Relaxed surfaces of Ta4NbOs3 (Pmmm)

Miller indices refer to the conventional cell with roughly a = 3.2 Å, b = 4.5 Å, c = 9.0 Å. A slab's termination, or an adsorbate's site, needn't be the most stable one. Unless it was free, the lattice is the bulk crystal's, which may come from another functional.

A (010) slab (2 Nb, 6 Os and 8 Ta atoms), relaxed in RPBE with the first 8 atoms held:
16
Lattice="3.2326 0 0 0 9.1189 0 0 0 21.7354" pbc="T T F"
Nb 1.616 0 6.169
Ta 0 2.363 6.227
Ta 0 6.756 6.227
Os 1.616 4.559 6.396
Ta 0 0 8.478
Os 1.616 2.341 8.478
Ta 0 4.559 8.478
Os 1.616 6.778 8.478
Nb 1.616 0 10.751
Ta 0 2.298 10.82
Os 1.616 4.559 10.793
Ta 0 6.821 10.82
Os 1.616 2.294 12.902
Os 1.616 6.825 12.902
Ta 0 0 13.106
Ta 0 4.559 13.098

A (010) slab (2 Nb, 6 Os and 8 Ta atoms), relaxed in RPBE with the first 8 atoms held:
16
Lattice="3.2326 0 0 0 9.1189 0 0 0 21.7354" pbc="T T F"
Ta 0 0 6.146
Ta 0 4.559 6.186
Os 1.616 2.3 6.376
Os 1.616 6.819 6.376
Nb 1.616 0 8.478
Ta 0 2.281 8.478
Os 1.616 4.559 8.478
Ta 0 6.837 8.478
Ta 0 0 10.82
Os 1.616 2.28 10.794
Ta 0 4.559 10.781
Os 1.616 6.839 10.794
Os 1.616 4.559 12.848
Ta 0 2.36 13.039
Ta 0 6.758 13.039
Nb 1.616 0 13.137

A (010) slab with H added as an adsorbate (1 H, 4 Nb, 12 Os and 16 Ta atoms), relaxed in RPBE with the first 16 atoms held:
33
Lattice="6.4652 0 0 0 9.1189 0 0 0 21.7354" pbc="T T F"
Ta 0 0 6.146
Ta 3.233 0 6.146
Ta 0 4.559 6.186
Ta 3.233 4.559 6.186
Os 1.616 2.3 6.376
Os 4.849 2.3 6.376
Os 1.616 6.819 6.376
Os 4.849 6.819 6.376
Nb 1.616 0 8.478
Nb 4.849 0 8.478
Ta 0 2.281 8.478
Ta 3.233 2.281 8.478
Os 1.616 4.559 8.478
Os 4.849 4.559 8.478
Ta 0 6.837 8.478
Ta 3.233 6.837 8.478
Os 1.614 2.276 10.794
Os 4.851 2.276 10.794
Ta 0 4.565 10.777
Ta 3.233 4.556 10.777
Os 1.622 6.839 10.796
Os 4.843 6.839 10.796
Ta 0 9.118 10.823
Ta 3.233 9.109 10.803
Os 1.616 4.553 12.84
Os 4.849 4.553 12.84
Ta 3.233 2.354 13.033
Ta 0 6.741 13.038
Ta 0 2.365 13.059
Ta 3.233 6.756 13.051
Nb 1.624 9.11 13.145
Nb 4.842 9.11 13.145
H 0 0.77 14.211

A (010) slab with H added as an adsorbate (1 H, 4 Nb, 12 Os and 16 Ta atoms), relaxed in RPBE with the first 16 atoms held:
33
Lattice="6.4652 0 0 0 9.1189 0 0 0 21.7354" pbc="T T F"
Ta 0 0 6.146
Ta 3.233 0 6.146
Ta 0 4.559 6.186
Ta 3.233 4.559 6.186
Os 1.616 2.3 6.376
Os 4.849 2.3 6.376
Os 1.616 6.819 6.376
Os 4.849 6.819 6.376
Nb 1.616 0 8.478
Nb 4.849 0 8.478
Ta 0 2.281 8.478
Ta 3.233 2.281 8.478
Os 1.616 4.559 8.478
Os 4.849 4.559 8.478
Ta 0 6.837 8.478
Ta 3.233 6.837 8.478
Ta 0.001 0.001 10.815
Ta 3.232 0.001 10.815
Os 1.616 2.283 10.798
Os 4.849 2.279 10.804
Ta 3.234 4.555 10.777
Ta 6.464 4.555 10.777
Os 1.616 6.84 10.788
Os 4.849 6.837 10.796
Os 1.616 4.593 12.828
Os 4.849 4.559 12.843
Ta 3.234 6.762 13.043
Ta 6.464 6.762 13.043
Nb 1.616 0.002 13.107
Ta 3.236 2.37 13.075
Ta 6.462 2.37 13.075
Nb 4.849 9.108 13.127
H 1.616 1.682 14.187

A (010) slab with H added as an adsorbate (1 H, 4 Nb, 12 Os and 16 Ta atoms), relaxed in RPBE with the first 16 atoms held:
33
Lattice="6.4652 0 0 0 9.1189 0 0 0 21.7354" pbc="T T F"
Nb 1.616 0 6.169
Nb 4.849 0 6.169
Ta 0 2.363 6.227
Ta 3.233 2.363 6.227
Ta 0 6.756 6.227
Ta 3.233 6.756 6.227
Os 1.616 4.559 6.396
Os 4.849 4.559 6.396
Ta 0 0 8.478
Ta 3.233 0 8.478
Os 1.616 2.341 8.478
Os 4.849 2.341 8.478
Ta 0 4.559 8.478
Ta 3.233 4.559 8.478
Os 1.616 6.778 8.478
Os 4.849 6.778 8.478
Nb 4.849 0.004 10.745
Ta 0.002 2.296 10.813
Ta 3.231 2.296 10.813
Os 1.616 4.577 10.808
Os 4.849 4.554 10.791
Ta 3.24 6.819 10.81
Ta 6.458 6.819 10.811
Nb 1.616 9.109 10.76
Os 1.616 2.296 12.903
Os 4.848 2.289 12.898
Os 1.616 6.749 12.923
Os 4.849 6.814 12.893
Ta 3.266 0.019 13.095
Ta 6.432 0.022 13.095
Ta 3.234 4.547 13.109
Ta 6.464 4.547 13.109
H 1.616 8.012 14.143

A (010) slab with H added as an adsorbate (1 H, 4 Nb, 12 Os and 16 Ta atoms), relaxed in RPBE with the first 16 atoms held:
33
Lattice="6.4652 0 0 0 9.1189 0 0 0 21.7354" pbc="T T F"
Ta 0 0 6.146
Ta 3.233 0 6.146
Ta 0 4.559 6.186
Ta 3.233 4.559 6.186
Os 1.616 2.3 6.376
Os 4.849 2.3 6.376
Os 1.616 6.819 6.376
Os 4.849 6.819 6.376
Nb 1.616 0 8.478
Nb 4.849 0 8.478
Ta 0 2.281 8.478
Ta 3.233 2.281 8.478
Os 1.616 4.559 8.478
Os 4.849 4.559 8.478
Ta 0 6.837 8.478
Ta 3.233 6.837 8.478
Ta 0.002 0 10.82
Ta 3.23 0 10.82
Os 1.616 2.314 10.806
Os 4.849 2.267 10.804
Ta 3.262 4.559 10.755
Ta 6.436 4.559 10.755
Os 1.616 6.804 10.806
Os 4.849 6.852 10.804
Os 4.849 4.559 12.84
Os 1.616 4.559 12.892
Ta 3.246 2.357 13.04
Ta 6.452 2.357 13.04
Ta 3.246 6.762 13.04
Ta 6.452 6.762 13.04
Nb 1.616 0 13.114
Nb 4.849 0 13.145
H 1.616 4.559 14.568
